Relaxed structures: Fm-3m Rh(111) on P-3m1 PdTe2(0001)

7 cells of Rh(111) on 3 of PdTe2(0001), with [12-3] along [1-100]; the film is strained by −1.1% and −1.1% in the plane and +0.8% along its normal. The learned potential PET-MAD placed the film on the substrate, for up to three pairs of terminations. DFT then relaxed up to 6 Å on each side of the interface, with the rest of the substrate held and the rest of the film rigid, and the same atoms of each slab alone.

The interface (Pd9Rh42Te18), relaxed in r2SCAN+rVV10:
69
Lattice="0 7.0247 0 -6.0835 -3.5123 0 0 0 40.32" pbc="T T F"
Te -4.058 -2.342 7.031
Te -2.03 1.171 7.031
Te -0.002 4.683 7.031
Pd -4.057 -0.001 8.4
Pd -0.002 -0.001 8.4
Pd -2.03 3.511 8.4
Te -2.031 -1.171 9.743
Te -4.059 2.341 9.743
Te -0.003 2.341 9.743
Te -4.056 -2.342 12.205
Te -2.028 1.171 12.205
Te 0 4.683 12.205
Pd -4.056 0 13.572
Pd 0 0 13.572
Pd -2.028 3.512 13.572
Te -2.028 -1.171 14.939
Te -4.056 2.342 14.939
Te 0 2.342 14.939
Te -2.058 1.143 17.313
Te -4.007 4.679 17.31
Te -0.012 4.73 17.315
Pd -4.043 0.016 18.679
Pd -6.068 3.501 18.676
Pd -2.042 3.516 18.681
Te -6.08 -1.169 19.916
Te -2.017 -1.163 20.246
Te -4.05 2.345 20.203
Rh -3.472 -1.661 22.398
Rh -6.067 -1.162 22.418
Rh -1.713 0.349 22.395
Rh -4.341 0.84 22.364
Rh -2.581 2.844 22.358
Rh -5.198 3.367 22.363
Rh -0.852 4.846 22.393
Rh -4.91 -2.166 24.585
Rh -3.175 -0.155 24.579
Rh -5.78 0.343 24.584
Rh -1.436 1.848 24.583
Rh -4.042 2.35 24.576
Rh -2.307 4.352 24.58
Rh -0.562 6.362 24.578
Rh -2.013 -1.162 26.772
Rh -4.617 -0.662 26.767
Rh -0.278 0.846 26.766
Rh -2.887 1.346 26.764
Rh -5.487 1.856 26.765
Rh -1.139 3.358 26.767
Rh -3.746 3.853 26.766
Rh -3.466 -1.663 28.979
Rh -6.074 -1.161 28.979
Rh -1.728 0.344 28.979
Rh -4.335 0.846 28.979
Rh -2.597 2.853 28.979
Rh -5.205 3.355 28.979
Rh -0.859 4.86 28.979
Rh -4.919 -2.171 31.154
Rh -3.181 -0.164 31.154
Rh -5.788 0.338 31.154
Rh -1.443 1.843 31.154
Rh -4.05 2.345 31.154
Rh -2.312 4.352 31.154
Rh -0.574 6.359 31.154
Rh -2.021 -1.165 33.31
Rh -4.628 -0.663 33.31
Rh -0.283 0.842 33.31
Rh -2.89 1.344 33.31
Rh -5.497 1.846 33.31
Rh -1.152 3.351 33.31
Rh -3.759 3.853 33.31

The strained slab of Fm-3m Rh(111) alone (Rh42), relaxed in r2SCAN+rVV10:
42
Lattice="0 7.0247 0 -6.0835 -3.5123 0 0 0 24" pbc="T T F"
Rh -3.455 -1.666 6.563
Rh -6.062 -1.164 6.563
Rh -1.718 0.342 6.564
Rh -4.324 0.843 6.563
Rh -2.586 2.85 6.563
Rh -5.193 3.353 6.564
Rh -0.847 4.858 6.563
Rh -4.907 -2.167 8.72
Rh -3.169 -0.16 8.719
Rh -5.776 0.342 8.719
Rh -1.431 1.847 8.72
Rh -4.038 2.349 8.718
Rh -2.3 4.356 8.718
Rh -0.562 6.363 8.719
Rh -2.011 -1.162 10.895
Rh -4.619 -0.659 10.895
Rh -0.273 0.846 10.896
Rh -2.88 1.348 10.896
Rh -5.487 1.849 10.895
Rh -1.142 3.354 10.896
Rh -3.749 3.856 10.896
Rh -3.46 -1.662 13.107
Rh -6.067 -1.16 13.107
Rh -1.722 0.345 13.107
Rh -4.329 0.847 13.107
Rh -2.591 2.854 13.107
Rh -5.198 3.356 13.107
Rh -0.853 4.861 13.107
Rh -4.913 -2.17 15.282
Rh -3.175 -0.163 15.282
Rh -5.782 0.338 15.282
Rh -1.436 1.844 15.282
Rh -4.043 2.346 15.282
Rh -2.305 4.353 15.282
Rh -0.567 6.36 15.282
Rh -4.622 -0.663 17.437
Rh -0.276 0.843 17.437
Rh -2.884 1.344 17.437
Rh -5.491 1.846 17.437
Rh -1.145 3.352 17.437
Rh -3.753 3.853 17.437
Rh -2.014 5.86 17.437
